Relaxed structures: I4/mmm Rb2CaH4(001) on Ia-3 Lu2O3(100)

5 cells of Rb2CaH4(001) on 1 of Lu2O3(100), with [120] along [001]; the film is strained by +2.7% and +2.7% in the plane and −0.8% along its normal. The learned potential PET-MAD placed the film on the substrate, for up to three pairs of terminations. DFT then relaxed up to 6 Å on each side of the interface, with the rest of the substrate held and the rest of the film rigid, and the same atoms of each slab alone.

The interface (15 Ca, 60 H, 64 Lu, 96 O and 30 Rb atoms), relaxed in r2SCAN+rVV10:
265
Lattice="10.2395 0 0 0 10.2395 0 0 0 56" pbc="T T F"
O 8.641 6.395 6.881
Lu 4.771 7.437 8.087
Lu 9.754 7.615 8.088
Lu 7.916 5.096 8.337
Lu 2.535 0.127 8.423
O 1.357 8.552 8.819
O 6.37 6.756 9.037
O 3.85 1.578 9.057
O 9.248 3.618 9.096
O 3.634 6.191 9.145
O 4.071 9.027 9.181
O 8.786 9.011 9.171
O 6.956 0.855 9.309
O 6.459 3.995 9.526
O 1.242 1.13 9.618
O 9.104 6.34 9.653
Lu 5.287 0.431 10.312
Lu 7.758 2.461 10.271
Lu 5.215 5.334 10.5
Lu 2.547 7.615 10.486
Lu 7.63 7.798 10.526
Lu 10.178 9.929 10.49
Lu 2.668 2.428 10.582
Lu 10.121 4.731 10.637
O 4.031 3.875 11.544
O 1.131 6.339 11.492
O 6.14 9.032 11.538
O 9.194 1.216 11.576
O 1.57 9.105 11.799
O 3.576 1.097 11.874
O 6.373 1.624 11.946
O 1.256 3.55 11.869
O 8.688 4.011 11.92
O 6.685 6.244 11.859
O 3.877 6.683 11.961
O 8.98 8.693 12.01
Lu 7.64 0.053 12.74
Lu 2.584 5.116 12.751
Lu 4.822 2.536 13.091
Lu 9.899 2.548 13.099
Lu 0.331 7.689 13.083
Lu 5.445 7.681 13.082
Lu 7.667 5.125 13.438
Lu 2.564 10.225 13.419
O 1.23 1.562 14.224
O 6.349 3.558 14.224
O 9.01 6.682 14.224
O 3.89 8.678 14.224
O 8.678 1.11 14.344
O 3.558 4.01 14.344
O 1.562 6.229 14.344
O 6.682 9.13 14.344
O 4.01 1.23 14.677
O 9.13 3.89 14.677
O 6.229 6.349 14.677
O 1.11 9.01 14.677
Lu 0 0.339 15.674
Lu 2.56 2.56 15.674
Lu 7.68 2.56 15.674
Lu 5.12 4.78 15.674
Lu 0 5.459 15.674
Lu 2.56 7.68 15.674
Lu 7.68 7.68 15.674
Lu 5.12 9.9 15.674
O 6.229 1.23 16.672
O 1.11 3.89 16.672
O 4.01 6.349 16.672
O 9.13 9.01 16.672
O 1.562 1.11 17.005
O 6.682 4.01 17.005
O 8.678 6.229 17.005
O 3.558 9.13 17.005
O 9.01 1.562 17.125
O 3.89 3.558 17.125
O 1.23 6.682 17.125
O 6.349 8.678 17.125
Lu 7.68 0 17.895
Lu 2.56 5.12 17.895
Lu 0.339 2.56 18.234
Lu 5.459 2.56 18.234
Lu 4.78 7.68 18.234
Lu 9.9 7.68 18.234
Lu 2.56 0 18.574
Lu 7.68 5.12 18.574
O 3.89 1.562 19.344
O 9.01 3.558 19.344
O 6.349 6.682 19.344
O 1.23 8.678 19.344
O 6.682 1.11 19.464
O 1.562 4.01 19.464
O 3.558 6.229 19.464
O 8.678 9.13 19.464
O 1.11 1.23 19.796
O 6.229 3.89 19.796
O 9.13 6.349 19.796
O 4.01 9.01 19.796
Lu 5.12 0.339 20.794
Lu 2.56 2.56 20.794
Lu 7.68 2.56 20.794
Lu 0 4.78 20.794
Lu 5.12 5.459 20.794
Lu 2.56 7.68 20.794
Lu 7.68 7.68 20.794
Lu 0 9.9 20.794
O 9.13 1.23 21.792
O 4.01 3.89 21.792
O 1.11 6.349 21.792
O 6.229 9.01 21.792
O 3.558 1.11 22.124
O 8.678 4.01 22.124
O 6.682 6.229 22.124
O 1.562 9.13 22.124
O 6.349 1.562 22.244
O 1.23 3.558 22.244
O 3.89 6.682 22.244
O 9.01 8.678 22.244
Lu 7.671 0.018 23.001
Lu 2.578 5.108 23.003
Lu 4.77 2.549 23.367
Lu 9.903 2.555 23.354
Lu 0.357 7.702 23.352
Lu 5.418 7.7 23.352
Lu 7.655 5.116 23.7
Lu 2.59 10.208 23.715
O 1.259 1.558 24.443
O 6.33 3.576 24.427
O 1.588 6.245 24.523
O 3.874 8.638 24.518
O 6.646 9.161 24.549
O 8.67 1.127 24.582
O 3.544 3.979 24.601
O 9.014 6.663 24.556
O 4.055 1.202 24.934
O 9.102 3.886 24.915
O 6.208 6.376 24.905
O 1.096 9.024 24.887
Lu 0.149 5.446 25.747
Lu 7.617 7.836 25.778
Lu 0.029 0.337 25.875
Lu 2.602 2.476 25.943
Lu 7.639 2.586 25.884
Lu 5.046 4.875 25.918
Lu 2.533 7.723 26.083
Lu 5.004 9.828 26.091
O 1.141 3.877 26.782
O 9.04 9.098 26.767
O 3.756 6.179 26.932
O 6.236 1.207 27.1
O 6.631 4.043 27.138
O 1.466 1.161 27.24
O 0.972 6.601 27.318
O 6.44 8.653 27.301
O 3.473 9.138 27.258
O 8.896 1.67 27.447
O 3.815 3.472 27.542
Lu 7.756 10.098 27.983
Lu 2.287 5.152 28.118
Lu 0.381 2.515 28.315
Lu 5.543 2.777 28.329
Rb 5.008 7.609 29.231
Rb 1.795 9.49 29.346
O 1.132 3.982 29.618
Rb 9.629 6.212 29.864
H 2.63 6.427 29.924
H 8.217 9.379 29.918
H 5.131 1.346 29.971
H 6.217 4.093 29.988
H 0.133 1.448 30.101
Rb 7.772 1.852 30.74
Rb 3.584 3.816 30.782
Ca 0.59 2.895 31.918
H 3.596 8.952 31.939
H 8.757 4.021 32.023
H 0.475 7.956 31.962
H 7.694 6.954 32.058
Ca 4.633 0.741 32.225
H 2.607 1.783 32.227
Ca 6.65 4.925 32.229
Ca 2.538 6.919 32.204
Ca 8.686 9.056 32.212
H 4.617 5.931 32.252
H 6.684 10.088 32.386
H 9.602 0.891 32.507
H 5.669 2.833 32.466
H 1.631 4.882 32.485
Rb 7.683 1.835 34.335
Rb 3.587 3.883 34.335
Rb 9.731 5.931 34.335
Rb 5.635 7.978 34.335
Rb 1.539 10.026 34.335
H 4.616 0.808 34.471
H 0.52 2.856 34.471
H 6.664 4.904 34.471
H 2.568 6.952 34.471
H 8.712 9 34.471
H 7.687 1.831 37.189
H 3.592 3.879 37.189
H 9.735 5.927 37.189
H 5.64 7.975 37.189
H 1.544 10.023 37.189
Rb 4.611 0.811 37.325
Rb 0.515 2.859 37.325
Rb 6.658 4.906 37.325
Rb 2.563 6.954 37.325
Rb 8.706 9.002 37.325
H 9.735 0.816 39.477
H 2.56 1.835 39.478
Ca 7.682 1.834 39.478
H 5.639 2.863 39.477
Ca 3.586 3.882 39.478
H 8.704 3.882 39.478
H 1.543 4.911 39.477
H 4.608 5.93 39.478
Ca 9.73 5.93 39.478
H 7.687 6.959 39.477
H 0.512 7.978 39.478
Ca 5.634 7.978 39.478
H 3.591 9.007 39.477
Ca 1.538 10.025 39.478
H 6.656 10.026 39.478
Rb 4.611 0.811 41.632
Rb 0.515 2.859 41.632
Rb 6.659 4.907 41.632
Rb 2.563 6.954 41.632
Rb 8.707 9.002 41.632
H 7.688 1.833 41.767
H 3.592 3.88 41.767
H 9.736 5.928 41.767
H 5.64 7.976 41.767
H 1.544 10.024 41.767
H 4.616 0.807 44.485
H 0.52 2.855 44.485
H 6.663 4.903 44.485
H 2.568 6.951 44.485
H 8.711 8.999 44.485
Rb 7.682 1.835 44.621
Rb 3.587 3.882 44.621
Rb 9.73 5.93 44.621
Rb 5.634 7.978 44.621
Rb 1.539 10.026 44.621
H 9.73 0.81 46.746
H 2.567 1.836 46.747
H 5.635 2.858 46.746
H 8.711 3.884 46.747
H 1.539 4.906 46.746
H 4.615 5.931 46.747
H 7.683 6.954 46.746
H 0.519 7.979 46.747
H 3.587 9.002 46.746
H 6.663 10.027 46.747
Ca 4.614 0.809 46.769
Ca 0.518 2.857 46.769
Ca 6.662 4.905 46.769
Ca 2.566 6.953 46.769
Ca 8.709 9.001 46.769
Rb 7.684 1.841 48.925
Rb 3.588 3.888 48.925
Rb 9.732 5.936 48.925
Rb 5.636 7.984 48.925
Rb 1.541 10.032 48.925
H 4.623 0.814 49.043
H 0.527 2.862 49.043
H 6.67 4.91 49.043
H 2.575 6.958 49.043
H 8.718 9.005 49.043

The strained slab of I4/mmm Rb2CaH4(001) alone (15 Ca, 60 H and 30 Rb atoms), relaxed in r2SCAN+rVV10:
105
Lattice="10.2395 0 0 0 10.2395 0 0 0 33.6" pbc="T T F"
H 4.585 0.801 7.236
H 0.492 2.85 7.236
H 6.636 4.893 7.236
H 2.543 6.956 7.234
H 8.689 8.999 7.234
Rb 3.554 3.854 7.346
Rb 9.698 5.926 7.342
Rb 1.512 10.019 7.349
Rb 7.663 1.818 7.351
Rb 5.598 7.971 7.352
Ca 4.586 0.808 9.515
H 9.708 0.807 9.535
H 2.534 1.832 9.529
Ca 0.49 2.858 9.514
H 5.607 2.855 9.539
H 8.675 3.874 9.534
H 1.513 4.904 9.534
Ca 6.631 4.902 9.514
H 4.58 5.925 9.537
Ca 2.536 6.951 9.514
H 7.657 6.952 9.534
H 0.485 7.976 9.533
H 3.564 8.998 9.539
Ca 8.681 9.002 9.513
H 6.631 10.025 9.531
Rb 7.657 1.833 11.658
Rb 3.561 3.881 11.658
Rb 9.705 5.929 11.658
Rb 5.609 7.977 11.658
Rb 1.513 10.025 11.658
H 4.59 0.807 11.794
H 0.494 2.855 11.794
H 6.638 4.903 11.794
H 2.542 6.951 11.794
H 8.686 8.998 11.794
H 7.661 1.83 14.511
H 3.566 3.877 14.511
H 9.709 5.925 14.511
H 5.614 7.973 14.511
H 1.518 10.021 14.511
Rb 4.585 0.809 14.647
Rb 0.489 2.857 14.647
Rb 6.633 4.905 14.647
Rb 2.537 6.953 14.647
Rb 8.68 9.001 14.647
H 9.709 0.814 16.8
H 2.534 1.833 16.801
Ca 7.656 1.832 16.8
H 5.613 2.862 16.8
Ca 3.561 3.88 16.8
H 8.678 3.881 16.801
H 1.517 4.91 16.8
H 4.582 5.929 16.801
Ca 9.704 5.928 16.8
H 7.661 6.958 16.8
H 0.486 7.977 16.801
Ca 5.608 7.976 16.8
H 3.565 9.005 16.8
Ca 1.513 10.024 16.8
H 6.63 10.024 16.801
Rb 4.585 0.809 18.954
Rb 0.489 2.857 18.954
Rb 6.633 4.905 18.954
Rb 2.537 6.953 18.954
Rb 8.681 9.001 18.954
H 7.662 1.831 19.09
H 3.566 3.879 19.09
H 9.71 5.927 19.09
H 5.614 7.975 19.09
H 1.518 10.023 19.09
H 4.59 0.806 21.808
H 0.494 2.854 21.808
H 6.638 4.902 21.808
H 2.542 6.949 21.808
H 8.685 8.997 21.808
Rb 7.656 1.833 21.944
Rb 3.561 3.881 21.944
Rb 9.704 5.929 21.944
Rb 5.609 7.977 21.944
Rb 1.513 10.025 21.944
Ca 4.588 0.807 24.092
H 9.705 0.809 24.069
H 2.541 1.834 24.07
Ca 0.492 2.855 24.092
H 5.609 2.857 24.069
H 8.685 3.882 24.07
H 1.513 4.904 24.069
Ca 6.636 4.903 24.092
H 4.589 5.93 24.07
Ca 2.54 6.951 24.092
H 7.657 6.952 24.069
H 0.493 7.978 24.07
H 3.561 9 24.069
Ca 8.684 8.999 24.092
H 6.637 10.026 24.07
Rb 7.658 1.839 26.248
Rb 3.563 3.887 26.248
Rb 9.706 5.935 26.248
Rb 5.611 7.983 26.248
Rb 1.515 10.03 26.248
H 4.597 0.812 26.366
H 0.501 2.86 26.366
H 6.645 4.908 26.366
H 2.549 6.956 26.366
H 8.693 9.004 26.366

The interface (15 Ca, 60 H, 64 Lu, 96 O and 30 Rb atoms), relaxed in r2SCAN+rVV10:
265
Lattice="10.2395 0 0 0 10.2395 0 0 0 56" pbc="T T F"
O 6.517 3.846 6.618
O 8.832 6.405 6.615
Lu 7.676 5.127 7.757
Lu 5.659 2.553 7.851
Lu 9.704 7.688 7.853
Lu 2.559 0.004 8.243
O 3.798 1.747 8.638
O 1.325 8.504 8.638
O 6.686 1.093 8.927
O 9.054 3.707 8.911
O 6.299 6.54 8.908
O 8.674 9.147 8.925
O 1.27 1.055 9.418
O 3.849 9.192 9.418
O 6.228 3.75 9.456
O 9.127 6.491 9.454
Lu 7.818 2.479 10.15
Lu 7.538 7.766 10.148
Lu 5.226 0.359 10.259
Lu 2.593 2.447 10.344
Lu 2.527 7.798 10.345
Lu 10.132 9.886 10.259
Lu 9.99 4.841 10.376
Lu 5.369 5.402 10.376
O 9.189 1.201 11.341
O 3.978 3.891 11.296
O 1.143 6.353 11.295
O 6.17 9.043 11.341
O 3.575 1.12 11.624
O 1.203 3.571 11.591
O 3.92 6.671 11.59
O 1.545 9.122 11.624
O 8.62 3.979 11.706
O 6.742 6.266 11.704
O 6.389 1.565 11.771
O 8.974 8.679 11.771
Lu 2.561 5.123 12.482
Lu 7.679 0.001 12.553
Lu 4.814 2.562 12.862
Lu 9.9 2.554 12.87
Lu 0.304 7.681 12.862
Lu 5.458 7.688 12.869
Lu 2.559 0 13.217
Lu 7.678 5.121 13.257
O 1.23 1.562 14.005
O 6.349 3.558 14.005
O 9.01 6.682 14.005
O 3.89 8.678 14.005
O 8.678 1.11 14.125
O 3.558 4.01 14.125
O 1.562 6.229 14.125
O 6.682 9.13 14.125
O 4.01 1.23 14.457
O 9.13 3.89 14.457
O 6.229 6.349 14.457
O 1.11 9.01 14.457
Lu 0 0.339 15.455
Lu 2.56 2.56 15.455
Lu 7.68 2.56 15.455
Lu 5.12 4.78 15.455
Lu 0 5.459 15.455
Lu 2.56 7.68 15.455
Lu 7.68 7.68 15.455
Lu 5.12 9.9 15.455
O 6.229 1.23 16.453
O 1.11 3.89 16.453
O 4.01 6.349 16.453
O 9.13 9.01 16.453
O 1.562 1.11 16.785
O 6.682 4.01 16.785
O 8.678 6.229 16.785
O 3.558 9.13 16.785
O 9.01 1.562 16.905
O 3.89 3.558 16.905
O 1.23 6.682 16.905
O 6.349 8.678 16.905
Lu 7.68 0 17.675
Lu 2.56 5.12 17.675
Lu 0.339 2.56 18.015
Lu 5.459 2.56 18.015
Lu 4.78 7.68 18.015
Lu 9.9 7.68 18.015
Lu 2.56 0 18.355
Lu 7.68 5.12 18.355
O 3.89 1.562 19.125
O 9.01 3.558 19.125
O 6.349 6.682 19.125
O 1.23 8.678 19.125
O 6.682 1.11 19.245
O 1.562 4.01 19.245
O 3.558 6.229 19.245
O 8.678 9.13 19.245
O 1.11 1.23 19.577
O 6.229 3.89 19.577
O 9.13 6.349 19.577
O 4.01 9.01 19.577
Lu 5.12 0.339 20.575
Lu 2.56 2.56 20.575
Lu 7.68 2.56 20.575
Lu 0 4.78 20.575
Lu 5.12 5.459 20.575
Lu 2.56 7.68 20.575
Lu 7.68 7.68 20.575
Lu 0 9.9 20.575
O 9.13 1.23 21.573
O 4.01 3.89 21.573
O 1.11 6.349 21.573
O 6.229 9.01 21.573
O 3.558 1.11 21.905
O 8.678 4.01 21.905
O 6.682 6.229 21.905
O 1.562 9.13 21.905
O 6.349 1.562 22.025
O 1.23 3.558 22.025
O 3.89 6.682 22.025
O 9.01 8.678 22.025
Lu 2.561 5.12 22.737
Lu 7.68 0 22.775
Lu 4.783 2.549 23.14
Lu 9.919 2.559 23.144
Lu 0.339 7.691 23.14
Lu 5.441 7.679 23.146
Lu 2.562 -0.001 23.473
Lu 7.679 5.119 23.539
O 1.243 1.558 24.227
O 3.88 8.683 24.23
O 3.519 3.995 24.282
O 1.604 6.245 24.28
O 8.688 1.095 24.366
O 6.331 3.57 24.406
O 9.031 6.666 24.402
O 6.673 9.145 24.366
O 4.055 1.207 24.658
O 9.083 3.869 24.714
O 6.277 6.369 24.716
O 1.069 9.032 24.657
Lu 4.906 4.836 25.595
Lu 0.216 5.399 25.588
Lu 0.07 0.341 25.74
Lu 7.718 2.392 25.656
Lu 2.644 2.51 25.745
Lu 2.478 7.729 25.747
Lu 7.647 7.847 25.654
Lu 5.055 9.899 25.745
O 1.148 3.818 26.581
O 3.971 6.416 26.577
O 6.365 1.09 26.663
O 9 9.152 26.656
O 1.609 1.096 26.999
O 3.982 3.631 27
O 1.13 6.609 26.992
O 3.523 9.135 27.004
O 9.007 1.698 27.245
O 6.366 8.541 27.245
Lu 7.686 0 27.851
Lu 2.55 5.122 27.9
Lu 0.647 2.393 28.235
Lu 4.488 7.831 28.233
O 1.917 3.624 29.246
O 3.183 6.632 29.222
Rb 4.309 1.919 29.313
Rb 0.869 8.376 29.298
H 0.464 1.259 30.032
H 4.691 8.968 30.032
H 7.704 10.23 29.956
H 5.93 4.269 30.222
H 9.533 6.076 30.252
Rb 8.614 3.28 30.621
Rb 6.886 7.098 30.627
Rb 2.619 5.144 31.244
Ca 1.474 1.948 32.346
H 2.615 0.043 32.401
Ca 3.756 8.376 32.355
Ca 7.745 0.049 32.462
H 6.794 2.119 32.453
H 3.646 2.959 32.457
H 0.444 4.064 32.549
Ca 5.7 4.094 32.516
Ca 9.787 6.24 32.525
H 4.795 6.263 32.535
H 1.612 7.339 32.48
H 8.706 8.224 32.474
H 7.74 5.168 32.589
H 9.661 1.179 32.69
H 5.819 9.16 32.672
Rb 4.666 1.07 34.608
Rb 8.762 3.118 34.608
Rb 2.619 5.166 34.608
Rb 6.714 7.214 34.608
Rb 0.571 9.261 34.608
H 7.744 0.048 34.743
H 1.6 2.096 34.743
H 5.696 4.144 34.743
H 9.791 6.192 34.743
H 3.648 8.24 34.743
H 4.671 1.073 37.461
H 8.767 3.121 37.461
H 2.623 5.169 37.461
H 6.719 7.217 37.461
H 0.575 9.265 37.461
Rb 7.738 0.046 37.597
Rb 1.594 2.094 37.597
Rb 5.69 4.142 37.597
Rb 9.786 6.19 37.597
Rb 3.642 8.238 37.597
H 2.623 0.041 39.75
H 6.719 2.089 39.75
H 0.575 4.137 39.75
H 4.671 6.185 39.75
H 8.766 8.233 39.75
Ca 4.666 1.071 39.75
H 9.783 1.07 39.751
H 3.639 3.118 39.751
Ca 8.762 3.119 39.75
Ca 2.618 5.167 39.75
H 7.735 5.166 39.751
H 1.591 7.214 39.751
Ca 6.714 7.214 39.75
Ca 0.57 9.262 39.75
H 5.687 9.262 39.751
Rb 7.738 0.046 41.904
Rb 1.595 2.094 41.904
Rb 5.69 4.142 41.904
Rb 9.786 6.19 41.904
Rb 3.643 8.238 41.904
H 4.672 1.072 42.04
H 8.768 3.12 42.04
H 2.624 5.168 42.04
H 6.72 7.216 42.04
H 0.576 9.264 42.04
H 7.743 0.049 44.758
H 1.599 2.097 44.758
H 5.695 4.145 44.758
H 9.791 6.193 44.758
H 3.647 8.241 44.758
Rb 4.666 1.07 44.893
Rb 8.762 3.118 44.893
Rb 2.618 5.166 44.893
Rb 6.714 7.214 44.893
Rb 0.57 9.261 44.893
H 2.619 0.046 47.019
Ca 7.741 0.048 47.042
H 9.79 1.069 47.019
Ca 1.597 2.096 47.042
H 6.714 2.094 47.019
H 3.647 3.117 47.019
H 0.571 4.142 47.019
Ca 5.693 4.143 47.042
H 7.742 5.165 47.019
H 4.666 6.19 47.019
Ca 9.789 6.191 47.042
H 1.599 7.213 47.019
Ca 3.645 8.239 47.042
H 8.762 8.238 47.019
H 5.694 9.26 47.019
Rb 4.668 1.064 49.197
Rb 8.764 3.112 49.197
Rb 2.62 5.16 49.197
Rb 6.716 7.208 49.197
Rb 0.572 9.256 49.197
H 7.75 0.043 49.316
H 1.606 2.091 49.316
H 5.702 4.138 49.316
H 9.798 6.186 49.316
H 3.654 8.234 49.316
